Relaxed structures from a DFT study of Er on Al's site in GaAlAs2 (P-4m2)

They can include metastable forms and reference structures, such as a clean host or a free molecule. Learned potentials proposed many of the starting structures, and made any amorphous part.

A periodic cell (Al11As24ErGa12, charge -4), relaxed in DD-RSH-CAM:
48
Lattice="-4.0142 -8.0284 -5.6691 4.0142 -8.0284 5.6691 -8.0284 4.0142 5.6691" pbc="T T T"
Al -6.094 -6.048 -2.868
Er -2.193 -5.997 -2.931
Al -1.991 -9.921 -2.806
As -2.042 -12.006 -1.533
As -5.953 -4.047 -1.472
As -5.978 -8.02 -1.414
As -1.941 -8.104 -1.23
As -1.935 -3.901 -1.224
Ga -3.979 -12.054 0.015
Ga -7.993 -8.007 0.026
Ga -7.939 -4.04 -0.007
Ga -3.978 -8.055 0.112
Ga 0.086 -8.095 0.149
Ga -3.979 -3.97 0.104
Ga 0.093 -3.926 0.151
As -0.362 -14.073 1.139
As -7.909 -2.011 1.312
As -8.033 -6.015 1.444
As -4.022 -6.008 1.447
As 0.014 -6.009 1.402
As -4.062 -10.088 1.461
As -0.011 -10.149 1.461
As -4.04 -1.952 1.486
As 0.016 -1.882 1.477
Al -6.057 -10.057 2.84
Al -2.017 -10.057 2.83
Al 1.994 -10.146 2.84
Al -6.014 -6.022 2.843
Al -1.973 -5.996 2.802
Al -1.995 -1.98 2.843
Al -6.037 -1.99 2.864
As 1.96 -8.069 4.117
As -6.002 -12.059 4.231
As -6.009 -8.042 4.221
As -1.96 -8.011 4.168
As -6.018 -4.016 4.242
As -1.986 -4.005 4.216
As -6.017 0.024 4.253
Ga -8.069 -8.006 5.589
Ga -3.939 -8.021 5.648
Ga 0.034 -8.03 5.677
Ga -3.982 -4.026 5.683
As -4.06 -6.036 7.08
As -0.084 -6.033 7.085
As -4.03 -2.004 7.066
Al -2.058 -6.023 8.489
Al -6.025 -2.002 8.471
Ga -4.06 -4.059 11.234

A periodic cell (Al11As24ErGa12, charge -3, net moment 1 μB), relaxed in DD-RSH-CAM:
48
Lattice="-4.0142 -8.0284 -5.6691 4.0142 -8.0284 5.6691 -8.0284 4.0142 5.6691" pbc="T T T"
Er -2.132 -6.079 -2.915
Al -6.071 -6.046 -2.88
As -2.041 -12.011 -1.541
As -5.975 -4.041 -1.485
As -5.949 -8.015 -1.429
As -1.931 -3.9 -1.299
As -1.956 -8.175 -1.195
Ga -3.996 -12.043 -0.013
Ga -7.955 -8.004 0.016
Ga -7.963 -4.027 -0.02
Ga -3.989 -3.972 0.034
Ga -3.987 -8.056 0.131
Ga 0.091 -8.07 0.129
As -0.301 -14.026 1.164
As -7.866 -1.996 1.292
As 0.008 -10.114 1.448
As -8.014 -5.998 1.429
As -4.005 -5.98 1.432
As 0.027 -5.992 1.401
As -4.057 -10.099 1.469
As -4.002 -1.976 1.455
As 0.031 -1.91 1.46
Al -6.051 -10.057 2.847
Al -2.004 -10.043 2.818
Al -6 -6.004 2.827
Al -1.966 -5.995 2.797
Al -10.003 -5.918 2.841
Al -5.995 -1.986 2.839
Al -1.975 -1.971 2.832
As -6.011 -12.054 4.241
As -5.992 -8.024 4.208
As -1.933 -8.006 4.164
As 1.981 -8.043 4.15
As -6.02 -4.004 4.231
As -2.001 -3.997 4.212
As -5.983 0.023 4.237
Ga -8.06 -7.975 5.56
Ga -3.916 -7.999 5.625
Ga 0.049 -8.019 5.686
Ga -4.004 -4.016 5.668
Ga -7.937 0.079 5.751
As -4.033 -6.017 7.076
As -0.06 -6.008 7.08
As -4.014 -2.008 7.065
Al -6.017 -6.061 8.498
Al -2.033 -6.009 8.488
Al -6.008 -2.01 8.466
Ga -4.05 -4.033 11.269

A periodic cell (Al11As24ErGa12, charge -1, net moment 1 μB), relaxed in DD-RSH-CAM:
48
Lattice="-4.0142 -8.0284 -5.6691 4.0142 -8.0284 5.6691 -8.0284 4.0142 5.6691" pbc="T T T"
Al -6.061 -6.05 -2.88
Er -2.049 -6.081 -2.845
As -2.036 -12.046 -1.504
As -5.987 -4.045 -1.482
As -5.978 -8.02 -1.427
As -1.957 -3.859 -1.303
As -1.987 -8.233 -1.22
Ga -7.983 -8.012 0.006
Ga -7.984 -4.027 -0.042
Ga -4.016 -3.978 0.022
Ga -4.022 -8.067 0.099
As -0.218 -14.042 1.233
As -7.847 -1.999 1.29
As 0.018 -10.086 1.442
As -8.009 -5.999 1.422
As -4.001 -5.997 1.43
As 0.03 -5.999 1.406
As -4.046 -10.09 1.473
As -3.981 -1.986 1.454
As 0.038 -1.943 1.46
Al -1.998 -10.041 2.821
Al -10.001 -5.995 2.837
Al -6.004 -6.013 2.826
Al -1.97 -6.004 2.801
Al -5.978 -1.991 2.834
Al -1.967 -1.985 2.84
Al -6.043 -10.058 2.853
As -6.026 -12.06 4.243
As -6.004 -8.026 4.217
As -1.952 -8.01 4.175
As 1.986 -8.036 4.182
As -6.027 -4.008 4.23
As -2.005 -4.008 4.221
As -5.992 0.015 4.236
Ga -8.058 -7.992 5.582
Ga -3.941 -8.001 5.612
Ga 0.024 -8.03 5.671
Ga -4.017 -4.011 5.657
Ga 0.003 -4.019 5.655
Ga -7.955 0.064 5.719
Ga -7.969 -4.048 5.751
As -4.023 -6.017 7.071
As -0.049 -6.02 7.083
As -4.008 -2.011 7.078
Al -6.012 -6.021 8.492
Al -2.031 -6.016 8.49
Al -6.008 -2.021 8.479
Ga -4.052 -4.039 11.282
